Relaxed structures: amorphous Bi50Ta45Hf5 oxide

A learned potential made each cell by melting and quenching, and DFT then relaxed it at 0 K.

A cell of the glass, with its volume free (Bi17Hf2O67Ta15), relaxed in r2SCAN+rVV10:
101
Lattice="11.4508 0 0 0 11.4508 0 0 0 11.4508" pbc="T T T"
Bi 4.577 1.373 0.014
Ta 2.961 8.334 0.116
O 1.415 9.948 0.181
O 8.842 3.127 0.278
O 10.512 8.169 0.571
O 4.026 6.903 0.74
O 2.021 0.859 0.923
O 6.349 0.057 0.996
Bi 6.045 9.352 1.096
O 0.126 3.437 1.224
O 6.967 5.166 1.151
O 3.793 9.663 1.34
Bi 9.691 10.04 1.508
Bi 0.441 6.327 1.6
O 1.87 8.015 2.019
Ta 7.829 3.769 2.054
O 8.054 8.822 2.154
O 7.885 1.84 2.328
Bi 1.499 2.397 2.419
Bi 1.84 10.253 2.494
O 9.365 4.469 2.769
Ta 6.522 0.624 2.93
O 5.011 1.795 2.872
O 0.144 0.88 2.968
O 2.062 5.389 2.988
O 11.235 9.503 2.95
O 5.944 10.202 3.192
O 10.753 6.599 3.41
Bi 3.481 7 3.359
O 6.792 3.897 3.645
O 8.349 10.996 3.584
O 6.496 7.499 3.727
O 4.733 5.174 3.927
Ta 7.507 9.146 4.141
O 0.243 3.933 4.189
Bi 9.908 0.919 4.405
Ta 10.027 5.052 4.562
Ta 6.372 5.821 4.657
O 2.744 9.19 4.746
O 6.551 1.303 4.811
Hf 5.172 2.916 4.752
O 3.118 3.288 4.847
Bi 11.175 8.388 4.802
O 9.088 8.499 4.852
Ta 1.839 4.641 4.965
O 8.272 5.641 5.044
O 2.48 6.451 5.256
O 10.906 10.829 5.494
O 9.632 3.398 5.626
O 6.839 9.914 5.713
O 10.846 6.176 5.852
O 5.995 4.232 6.09
O 5.797 6.781 6.156
O 4.58 1.696 6.482
Ta 2.817 9.388 6.575
O 2.181 11.419 6.564
Bi 6.728 0.279 6.824
O 8.802 1.028 6.795
O 1.358 4.55 6.801
Bi 4.018 5.692 7.153
O 1.045 9.181 7.221
Hf 0.226 11.175 7.287
O 11.296 1.73 7.351
Ta 9.672 2.66 7.408
O 3.579 7.839 7.441
O 4.288 10.407 7.414
Ta 3.531 0.837 7.747
Bi 7.527 5.266 7.711
O 9.866 4.617 7.875
Bi 0.044 5.915 7.952
O 7.661 3.068 8.094
O 2.605 2.447 8.264
O 7.366 10.102 8.473
O 10.202 10.457 8.465
O 5.57 6.033 8.635
Bi 5.546 8.414 8.669
O 1.592 11.376 9.11
O 3.108 5.174 9.175
O 9.777 7.239 9.343
O 4.522 0.827 9.371
O 9.768 2.665 9.496
Ta 8.686 10.767 9.57
Ta 2.246 3.612 9.673
O 0.522 4.53 9.749
O 7.811 0.954 9.897
O 7.638 4.891 9.943
Ta 7.769 2.891 10.091
Bi 11.368 8.59 10.061
O 4.007 8.89 10.124
O 0.786 2.217 10.452
O 6.4 7.492 10.601
Ta 0.932 0.312 10.816
O 1.522 7.32 10.753
Bi 5.414 5.554 10.932
O 10.556 11.429 10.892
O 6.131 2.822 11.036
Ta 10.717 3.589 11.005
O 8.448 9.562 10.951
O 3.29 3.214 11.155
Bi 8.639 6.891 11.16
O 10.23 5.339 11.402

A cell of the glass, with its volume free (Bi17Hf2O67Ta15), relaxed in r2SCAN+rVV10:
101
Lattice="11.5342 0 0 0 11.5342 0 0 0 11.5342" pbc="T T T"
O 10.241 0.155 0.125
O 2.744 6.678 0.139
O 8.834 8.707 0.099
O 4.277 8.789 0.06
O 5.49 3.39 0.303
O 2.718 1.154 0.442
Bi 1.205 2.601 0.361
O 8.326 5.598 0.537
O 11.447 7.849 0.518
O 5.552 6.557 0.597
Bi 6.09 9.706 0.717
O 1.36 10.121 0.945
O 2.752 3.708 1.384
Ta 3.975 7.155 1.509
Bi 4.668 1.791 1.594
Bi 6.586 5.025 1.638
Bi 9.524 7.64 1.916
O 10.585 9.637 1.991
O 4.699 10.845 2.018
O 6.897 1.874 2.508
O 5.489 8.414 2.459
O 2.952 8.539 2.65
O 4.03 5.698 2.685
O 8.085 9.166 2.751
Ta 1.085 9.73 2.78
Bi 9.313 11.09 2.943
O 1.341 5.679 3.135
Ta 2.523 4.257 3.185
O 7.406 6.571 3.2
O 0.065 11.325 3.455
O 3.981 2.651 3.551
O 1.214 2.966 3.574
Ta 4.26 9.781 3.613
O 8.409 4.164 3.663
O 0.375 8.258 3.693
O 2.488 10.662 3.729
O 6.302 10.389 4.01
Ta 7.417 2.598 4.096
Ta 6.828 8.223 4.124
O 10.386 5.757 4.655
Bi 1.31 1.084 4.765
O 6.126 3.814 4.848
O 8.9 7.813 4.765
O 4.971 8.33 4.752
Ta 8.528 5.687 4.907
O 8.742 1.601 4.959
Bi 0.715 6.627 5.01
O 9.375 10.609 5.025
O 3.212 4.405 5.232
O 6.025 1.399 5.267
Ta 4.501 2.866 5.424
O 4.298 10.741 5.472
O 6.878 6.728 5.601
Ta 6.233 11.04 5.84
O 7.199 9.271 5.998
O 11.345 1.546 6.226
Ta 9.499 9.006 6.189
O 3.496 1.52 6.332
O 11.128 8.159 6.329
O 8.46 4.8 6.516
Hf 9.623 0.697 6.601
O 1.682 10.908 6.595
O 7.585 0.124 7.12
O 4.795 3.799 7.133
O 3.375 6.998 7.068
Ta 3.32 5.193 7.222
Ta 3.351 11.164 7.346
O 10.229 10.478 7.352
Bi 7.303 2.985 7.534
Bi 6.529 7.691 7.547
O 1.614 4.608 7.567
O 5.361 10.664 7.614
O 8.705 8.052 7.67
Bi 0.673 9.386 8.182
O 9.248 1.924 8.288
Bi 1.367 2.413 8.373
O 3.095 9.665 8.521
O 2.995 0.794 8.845
O 6.034 1.579 8.752
O 3.953 5.318 9.076
Ta 6.568 11.316 9.142
O 6.719 4.093 9.243
O 7.143 9.354 9.294
O 7.472 6.727 9.478
O 1.468 7.535 9.465
O 10.361 9.234 9.582
Bi 3.625 7.482 9.652
Bi 4.736 3.289 9.821
Ta 8.764 8.169 9.795
O 11.456 1.869 9.874
O 10.056 6.69 9.938
O 8.201 0.129 9.973
O 0.858 10.616 10.017
Bi 8.629 4.908 10.096
O 2.094 3.383 10.152
Ta 9.641 1.378 10.275
O 5.437 11.274 10.645
Bi 2.896 10.854 10.805
Bi 0.562 6.277 10.883
O 8.989 2.773 11.189
Hf 11.077 9.865 11.411

A cell of the glass, with its volume free (Bi17HfO65Ta15), relaxed in r2SCAN+rVV10:
98
Lattice="11.578 0 0 0 11.578 0 0 0 11.578" pbc="T T T"
O 8.868 8.287 0.195
O 4.636 3.575 0.394
Bi 2.299 8.621 0.362
O 2.709 1.431 0.568
Bi 0.17 5.777 0.638
O 4.36 9.847 0.745
Bi 0.79 0.691 0.914
Bi 8.105 3.512 0.924
O 6.7 5.775 0.962
O 2.028 4.747 1.168
Ta 4.347 1.951 1.416
Bi 4.619 5.432 1.446
Bi 7.593 0.315 1.55
O 9.131 1.718 1.6
O 0.498 7.864 1.693
O 6.178 1.913 2.262
Bi 10.458 8.892 2.521
O 0.938 2.25 2.728
O 8.857 4.445 2.703
O 3.632 3.168 2.751
O 3.974 0.473 2.877
O 0.067 4.948 2.869
Ta 2.011 4.234 3.073
O 9.55 7.111 3.198
O 8.125 10.732 3.303
O 2.944 5.657 3.735
Ta 9.985 5.364 3.817
Bi 6.823 8.577 3.946
O 10.486 0.607 4.117
Ta 0.084 2.014 4.403
O 11.311 9.102 4.461
O 5.137 9.769 4.458
Bi 6.068 2.781 4.639
Ta 4.494 11.544 4.591
O 8.307 2.317 4.842
O 6.28 0.629 4.875
O 10.468 3.463 4.861
O 1.481 3.591 4.85
Bi 8.619 0.102 5.15
O 11.475 6.348 5.145
O 6.148 7.062 5.309
O 4.127 1.853 5.442
O 8.777 5.308 5.367
O 8.028 9.169 5.581
O 1.012 1.24 5.812
Bi 4.186 6.511 5.816
Ta 0.298 8.013 5.867
O 2.139 8.43 5.934
O 3.248 11.163 6.004
Ta 8.963 3.575 6.275
O 6.954 3.098 6.619
Bi 1.144 4.78 6.699
O 4.941 4.74 6.794
Hf 2.706 1.448 6.899
Bi 8.397 7.658 7.042
O 10.446 8.406 7.145
O 10.711 4.372 7.18
O 9.319 2.195 7.588
Bi 3.107 9.537 7.63
O 0.859 6.897 7.679
O 4.281 7.503 7.799
O 1.833 3.039 7.911
O 8.122 4.813 7.906
Ta 6.298 4.274 8.05
O 10.565 0.072 8.437
O 1.964 0.16 8.379
O 4.175 1.711 8.383
O 1.074 9.402 8.444
O 7.297 0.569 8.791
O 8.08 8.919 8.812
Ta 11.541 7.796 9.076
Ta 9.071 1.094 9.184
O 3.159 5.31 9.186
O 5.892 5.717 9.294
O 10.053 6.674 9.342
O 4.933 10.838 9.252
O 6.227 2.976 9.395
Bi 10.131 4.388 9.404
Ta 0.527 11.12 9.417
Ta 5.546 1.11 9.472
Ta 4.278 6.76 9.61
O 10.691 9.446 9.895
Bi 2.385 3.468 9.993
O 3.505 8.656 9.966
O 0.549 4.472 10.293
O 9.029 2.5 10.351
Ta 8.78 9.577 10.402
O 0.357 1.213 10.481
O 5.843 7.852 10.508
O 1.009 7.355 10.58
Ta 5.224 9.637 10.746
O 9.214 11.411 10.735
Bi 7.744 6.526 10.884
O 7.009 10.171 11.108
O 1.294 10.444 11.166
O 5.319 1.084 11.336
O 3.726 6.592 11.504
O 9.404 5.012 11.558

A cell of the glass, with its volume free (Bi17Hf2O67Ta15), relaxed in r2SCAN+rVV10:
101
Lattice="11.4146 0 0 0 11.4146 0 0 0 11.4146" pbc="T T T"
O 8.905 7.347 0.02
O 3.043 10.577 0.035
O 6.995 5.216 0.235
Ta 3.566 5.889 0.418
O 0.061 8.325 0.682
O 5.061 1.589 0.819
O 11.104 5.49 0.79
O 3.027 7.747 1.146
O 2.303 4.753 1.167
Ta 10.314 7.05 1.339
O 1.881 1.763 1.501
O 7.087 11.293 1.528
O 4.98 5.601 1.721
O 6.751 7.791 1.714
Bi 0.618 3.653 1.752
Ta 3.126 9.567 1.762
O 5.095 9.892 1.915
Ta 7.03 5 2.239
O 1.375 10.371 2.158
O 8.795 5.789 2.29
Ta 5.365 0.563 2.354
O 7.313 3.254 2.437
Ta 7.07 9.48 2.533
O 8.955 9.506 2.631
O 3.511 0.082 2.661
O 11.2 1.046 3.234
O 10.788 7.361 3.18
Ta 1.628 0.739 3.264
O 3.064 8.9 3.582
Bi 4.768 6.913 3.688
Bi 8.917 1.416 3.786
O 5.143 1.801 3.773
O 6.601 11.155 3.888
O 6.38 5.486 3.966
O 6.569 8.549 4.095
Bi 10.676 9.55 4.067
O 2.213 2.317 4.199
O 3.085 5.558 4.217
Bi 9.627 6.13 4.614
O 9.41 3.246 4.889
Bi 3.94 3.371 4.942
O 1.847 11.042 4.892
O 9.445 11.256 5.2
O 7.247 1.918 5.324
O 9.442 8.236 5.3
Ta 3.033 9.442 5.432
O 0.16 5.754 5.465
O 4.628 10.409 5.463
Ta 5.751 0.625 5.565
O 1.123 8.434 5.666
Hf 2.075 6.273 5.784
O 3.697 7.669 5.84
Bi 7.562 9.061 5.969
O 4.325 1.62 6.253
Ta 8.124 3.392 6.321
O 6.417 4.269 6.585
O 6.86 7.128 6.575
O 2.792 4.672 6.896
O 8.925 5.163 6.893
O 6.603 11.378 7.094
Bi 1.813 0.69 7.187
O 2.605 9.861 7.328
O 0.173 10.649 7.278
Bi 9.577 0.348 7.525
O 11.336 1.835 7.496
Ta 0.719 8.827 7.59
O 8.546 2.291 7.679
O 1.732 7.071 7.714
Ta 6.626 5.757 7.83
Bi 10.91 5.399 7.863
O 10.392 8.24 7.914
O 8.087 9.429 8.229
O 4.796 5.87 8.293
O 4.4 2.895 8.674
Ta 3.336 4.366 8.818
Bi 3.408 7.78 9.037
O 10.315 3.728 9.063
O 7.369 4.412 9.138
Bi 6.282 10.268 9.082
O 1.704 3.488 9.22
O 7.331 7.013 9.221
O 9.882 6.4 9.414
O 1.515 0.804 9.479
Ta 0.096 2.259 9.502
Ta 9.045 8.203 9.497
O 1.346 8.922 9.472
O 10.191 0.877 9.72
O 7.121 0.562 9.88
O 2.605 6.072 10.009
O 9.97 9.635 10.234
Bi 6.159 3 10.353
O 7.341 9.133 10.637
O 4.302 4.441 10.685
Bi 9.094 4.565 10.719
O 4.797 7.271 10.795
Bi 0.496 10.139 11.036
Bi 3.059 1.325 11.175
O 8.224 2.57 11.229
Hf 6.703 7.244 11.223
O 11.367 2.765 11.347
Bi 8.65 0.508 11.351

A cell of the glass, with its volume free (Bi16HfO66Ta16), relaxed in r2SCAN+rVV10:
99
Lattice="11.4062 0 0 0 11.4062 0 0 0 11.4062" pbc="T T T"
O 4.951 3.545 0.003
Ta 5.077 1.75 0.151
O 0.967 2.548 0.387
Ta 10.19 7.157 0.514
Bi 8.952 10.963 0.464
O 1.584 11.08 0.645
O 10.935 5.235 0.711
O 9.455 8.89 0.7
O 2.52 5.231 1.115
O 6.725 1.038 1.173
Bi 8.988 4.133 1.389
O 8.545 6.204 1.372
O 0.517 8.409 1.36
Ta 2.256 9.443 1.405
Ta 0.26 1.167 1.581
O 4.464 1.721 2.051
O 3.864 10.117 2.097
O 10.808 10.836 2.198
O 3.047 7.668 2.406
O 10.214 2.012 2.451
O 6.935 3.444 2.492
O 10.258 7.313 2.669
Ta 2.623 5.927 2.846
O 1.522 1.182 2.921
Ta 6.09 1.384 2.987
Bi 7.911 7.802 3.071
Ta 11.146 9.099 3.084
O 0.804 5.597 3.187
O 6.329 6.302 3.329
O 9.597 4.496 3.448
O 4.023 4.654 3.424
O 1.525 9.69 3.391
Ta 5.908 4.541 3.65
O 5.49 11.207 3.829
O 9.598 9.606 4.083
Ta 10.535 5.911 4.154
O 7.694 0.902 4.298
Bi 3.72 9.697 4.27
O 5.572 2.591 4.448
Bi 2.649 2.069 4.521
Bi 10.223 1.105 4.561
O 7.03 9.02 4.73
O 8.872 6.83 4.755
O 0.095 7.833 4.777
O 2.625 6.441 4.876
O 0.559 2.363 5.073
O 2.682 0.021 5.392
O 6.76 4.539 5.375
Ta 6.863 10.754 5.419
O 0.048 5.424 5.796
O 9.302 2.476 5.924
Hf 7.315 2.608 5.895
Ta 1.418 7.09 6.136
O 5.176 10.168 6.115
Bi 9.86 8.988 6.286
O 11.309 10.627 6.251
O 2.544 3.512 6.432
O 2.061 8.858 6.433
O 6.302 0.981 6.534
Bi 7.053 6.602 6.563
O 4.548 7.49 6.667
O 8.234 10.545 6.776
Bi 0.466 3.449 6.935
Ta 1.646 10.843 7.022
Bi 3.967 5.058 7.106
O 8.91 6.141 7.473
O 2.193 6.095 7.633
O 0.041 7.534 7.628
O 1.451 1.182 7.665
O 6.767 8.494 7.73
Ta 4.858 8.987 7.702
O 7.124 3.144 7.771
O 3.42 10.444 7.972
Bi 4.864 0.914 8.261
O 6.221 5.76 8.43
O 9.336 8.697 8.642
O 5.918 10.571 8.697
Ta 10.147 6.544 8.803
Ta 7.811 9.748 8.935
O 0.997 10.189 8.904
O 10.926 4.87 9.003
O 4.125 4.312 9.105
Bi 1.793 8.173 9.301
Bi 8.185 2.438 9.396
O 4.495 8.166 9.381
O 8.552 11.332 9.705
O 6.26 1.606 9.95
Ta 5.744 4.912 10.028
Bi 1.352 0.647 10.092
O 9.116 6.666 10.398
O 0.119 7.271 10.371
O 3.732 0.922 10.535
O 7.435 4.094 10.506
O 7.189 9.058 10.558
Bi 1.202 4.556 10.998
O 10.691 0.642 11.218
O 5.502 6.291 11.237
O 2.82 8.667 11.217
Bi 5.248 8.372 11.328

A cell of the glass, with its volume free (Bi17Hf2O67Ta15), relaxed in r2SCAN+rVV10:
101
Lattice="11.4412 0 0 0 11.4412 0 0 0 11.4412" pbc="T T T"
O 10.921 4.829 0.016
O 10.207 7.551 0.1
O 2.427 4.163 0.154
O 8.006 5.948 0.186
Bi 9.006 9.312 0.469
Ta 4.031 3.041 0.574
O 8.131 3.082 0.639
O 5.601 4.126 0.709
Bi 2.174 7.541 0.688
O 2.751 1.334 0.768
Ta 3.835 11.199 0.821
O 8.184 0.081 1.078
O 5.166 1.351 1.209
Ta 0.865 4.32 1.207
Bi 5.904 7.937 1.194
Ta 7.38 4.732 1.436
Ta 7.147 1.487 1.582
O 4.014 7.185 1.59
O 5.31 10.048 1.619
Bi 10.575 0.432 1.864
O 0.472 2.787 2.122
O 1.255 8.861 2.07
O 9.815 9.828 2.342
O 1.197 5.697 2.379
O 3.48 3.367 2.468
O 9.018 4.681 2.539
O 3.024 10.857 2.587
O 6.542 5.946 2.692
O 9.075 1.826 2.807
O 6.909 3.12 2.95
O 6.599 0.683 3.336
Bi 2.335 1.666 3.36
O 0.344 11.287 3.624
O 6.592 8.516 3.668
Ta 1.631 9.612 3.75
Bi 5.028 10.132 3.79
Ta 8.862 3.367 3.929
O 8.871 7.439 4.116
Bi 3.522 5.037 4.233
O 3.27 8.806 4.226
Bi 10.991 6.603 4.365
Ta 7.133 6.653 4.427
Bi 8.602 9.677 4.358
O 4.228 1.143 4.46
Ta 5.87 2.102 4.646
O 0.33 8.562 4.679
O 2.226 3.351 4.832
O 10.462 3.61 4.905
O 5.095 3.767 4.909
O 7.912 4.948 4.88
O 5.23 6.552 5.028
O 9.235 0.309 5.205
O 7.837 2.427 5.369
O 1.995 10.896 5.387
O 1.172 5.704 5.711
Hf 0.709 3.701 5.984
O 7.175 10.472 6.114
Bi 11.331 11.283 6.11
O 6.012 1.264 6.387
O 10.178 6.326 6.443
O 7.189 6.963 6.434
O 9.412 9.011 6.432
Ta 8.044 0.814 6.634
O 0.788 1.769 6.649
Bi 3.742 11.017 6.629
O 3.617 5.448 6.726
Ta 5.251 6.348 6.987
Bi 8.237 5.005 7.413
O 9.797 0.982 7.502
O 0.58 8.339 7.555
Ta 10.158 7.805 7.665
O 3.363 1.316 7.774
Bi 1.788 6.174 7.849
O 1.167 4.026 7.941
Bi 7.165 9.251 7.907
O 6.181 5.066 7.993
O 4.819 7.856 7.973
O 7.762 2.422 8.245
O 5.328 10.286 8.311
O 2.772 10.016 8.378
O 7.914 11.207 8.525
O 0.388 11.295 8.643
Bi 1.576 1.931 8.712
O 8.773 6.827 8.781
O 9.877 9.258 9.031
Bi 5.375 1.26 9.08
O 11.209 6.508 9.193
Hf 9.869 11.3 9.245
Bi 0.999 9.321 9.452
Ta 4.189 9.187 9.589
O 8.892 4.429 9.675
O 2.86 7.738 9.718
Ta 8.322 2.64 10.046
O 9.856 1.662 10.229
O 4.06 2.621 10.172
Ta 9.831 6.083 10.447
O 4.468 11.168 10.413
O 5.664 8.512 10.543
O 6.856 1.589 10.76
O 10.457 10.629 11.158
O 3.015 9.587 11.4
